Relaxed surfaces of BaSnLi2Se4 (I-42m)

Miller indices refer to the conventional cell with roughly a = 7.0 Å, c = 8.4 Å. A slab's termination, or an adsorbate's site, needn't be the most stable one. Unless it was free, the lattice is the bulk crystal's, which may come from another functional.

A (100) slab (3 Ba, 6 Li, 12 Se and 3 Sn atoms), relaxed in r2SCAN:
24
Lattice="7.1397 0 0 0 8.5706 0 0 0 25.8509" pbc="T T F"
Se 5.782 2.607 7.811
Se 1.358 5.964 7.811
Sn 0 4.285 9.087
Ba 0 0 9.362
Li 3.949 2.594 9.533
Li 3.191 5.977 9.533
Se 1.568 2.889 10.609
Se 5.571 5.681 10.609
Se 5.091 1.475 11.534
Se 2.049 7.096 11.534
Sn 3.57 0 12.925
Li 0 2.198 12.925
Ba 3.57 4.285 12.925
Li 0 6.372 12.925
Se 2.049 1.475 14.317
Se 5.091 7.096 14.317
Se 5.571 2.889 15.242
Se 1.568 5.681 15.242
Li 3.191 2.594 16.318
Li 3.949 5.977 16.318
Ba 0 0 16.489
Sn 0 4.285 16.764
Se 1.358 2.607 18.04
Se 5.782 5.964 18.04

A (001) slab (3 Ba, 6 Li, 12 Se and 3 Sn atoms), relaxed in r2SCAN:
24
Lattice="7.1397 0 0 0 7.1397 0 0 0 28.6559" pbc="T T F"
Li 0 3.57 8.266
Se 1.964 2.136 8.548
Se 5.176 5.003 8.548
Sn 3.57 3.57 9.884
Ba 0 0 10.208
Se 4.989 2.122 11.446
Se 2.151 5.017 11.446
Li 3.57 0 12.105
Li 0 3.57 12.119
Se 1.457 1.465 12.867
Se 5.683 5.675 12.867
Sn 0 0 14.328
Ba 3.57 3.57 14.328
Se 5.683 1.465 15.789
Se 1.457 5.675 15.789
Li 0 3.57 16.537
Li 3.57 0 16.551
Se 2.151 2.122 17.209
Se 4.989 5.017 17.209
Ba 0 0 18.448
Sn 3.57 3.57 18.772
Se 5.176 2.136 20.108
Se 1.964 5.003 20.108
Li 0 3.57 20.39

A (110) slab (3 Ba, 6 Li, 12 Se and 3 Sn atoms), relaxed in r2SCAN:
24
Lattice="6.6221 0 0 -1.0758 6.5341 0 0 0 30.9456" pbc="T T F"
Se 0.973 1.36 8.389
Li 1.259 5.901 8.694
Se -0.23 4.302 10.279
Se 4.13 0.031 10.437
Sn 0.043 0.18 10.396
Ba 2.956 3.109 10.481
Se 0.97 1.246 12.512
Li -0.337 3.473 12.896
Li 2.243 6.457 12.962
Se 3.858 4.386 13.406
Ba 0.034 0.102 15.473
Se 3.419 0.795 15.473
Sn 2.906 3.274 15.473
Se 0.395 3.612 15.473
Se 3.858 4.386 17.54
Li -0.337 3.473 18.05
Li 2.243 6.457 17.983
Se 0.97 1.246 18.433
Se 4.13 0.031 20.509
Sn 0.043 0.18 20.55
Ba 2.956 3.109 20.465
Se -0.23 4.302 20.666
Li 1.259 5.901 22.252
Se 0.973 1.36 22.556

A (101) slab (6 Ba, 12 Li, 24 Se and 6 Sn atoms), relaxed in r2SCAN:
48
Lattice="7.1397 0 0 0 11.1548 0 0 0 32.257" pbc="T T F"
Ba 7.125 0.225 8.311
Se 5.765 3.122 8.45
Se 1.927 8.858 8.537
Li 0.185 7.196 9.471
Li 3.965 2.064 9.917
Sn 0 3.419 10.544
Se 1.524 5.397 10.486
Sn 3.46 8.863 10.549
Se 4.987 10.936 10.55
Se 5.064 6.932 10.715
Se 1.547 1.375 10.776
Li 3.606 5.033 11.912
Li 7.118 10.485 12.072
Se 5.588 3.438 12.566
Se 2.085 9.07 12.683
Ba 7.098 6.588 13.349
Ba 3.517 0.972 13.465
Se 2.082 4.099 14.022
Se 5.647 9.675 14.09
Li 7.082 2.668 14.704
Li 3.531 8.215 14.75
Se 4.99 6.353 15.942
Se 1.4 0.788 15.981
Sn 3.512 4.305 16.095
Sn 7.081 9.873 16.162
Se 4.97 2.235 16.276
Se 1.421 7.824 16.315
Li 7.101 5.963 17.507
Li 3.512 0.355 17.553
Se 2.077 4.502 18.167
Se 5.652 10.078 18.235
Ba 7.087 2.051 18.792
Ba 3.528 7.59 18.908
Se 5.655 5.108 19.574
Se 2.018 10.739 19.691
Li 3.548 3.692 20.185
Li 0.036 9.144 20.345
Se 5.117 1.648 21.481
Se 1.494 7.246 21.542
Se 1.417 3.242 21.707
Sn 7.03 5.315 21.708
Sn 3.57 10.759 21.712
Se 5.094 8.781 21.771
Li 0.395 0.959 22.34
Li 3.754 6.982 22.786
Se 5.497 5.319 23.72
Se 2.195 11.056 23.807
Ba 3.555 2.797 23.946
